Relaxed structures from a DFT study of a free-standing 0.85 nm diameter [0001] nanowire of Co (P63/mmc); 22 atoms per repeat

They can include metastable forms, forms that only their symmetry keeps from distorting, and reference structures, such as a clean host or a free molecule. Many lattices were held, and may come from another functional.

A wire (22 Co atoms, net moment 39.3 μB), relaxed in PBEsol:
22
Lattice="3.9624 0 0 0 19 0 0 -9.5 16.4545" pbc="T F F"
Co 0.991 3.695 4.548
Co 2.972 2.56 5.182
Co 2.972 4.877 5.167
Co 0.991 2.44 6.518
Co 0.991 4.942 6.492
Co 0.991 7.336 6.587
Co 2.972 3.698 7.222
Co 2.972 6.157 7.193
Co 2.972 1.327 7.301
Co 2.972 8.464 7.302
Co 0.991 1.331 8.598
Co 0.991 3.691 8.635
Co 0.991 6.147 8.636
Co 0.991 8.482 8.601
Co 2.972 4.927 9.348
Co 2.972 2.463 9.357
Co 2.972 7.385 9.373
Co 0.991 2.56 10.702
Co 0.991 7.263 10.729
Co 0.991 4.915 10.772
Co 2.972 3.701 11.361
Co 2.972 6.138 11.373
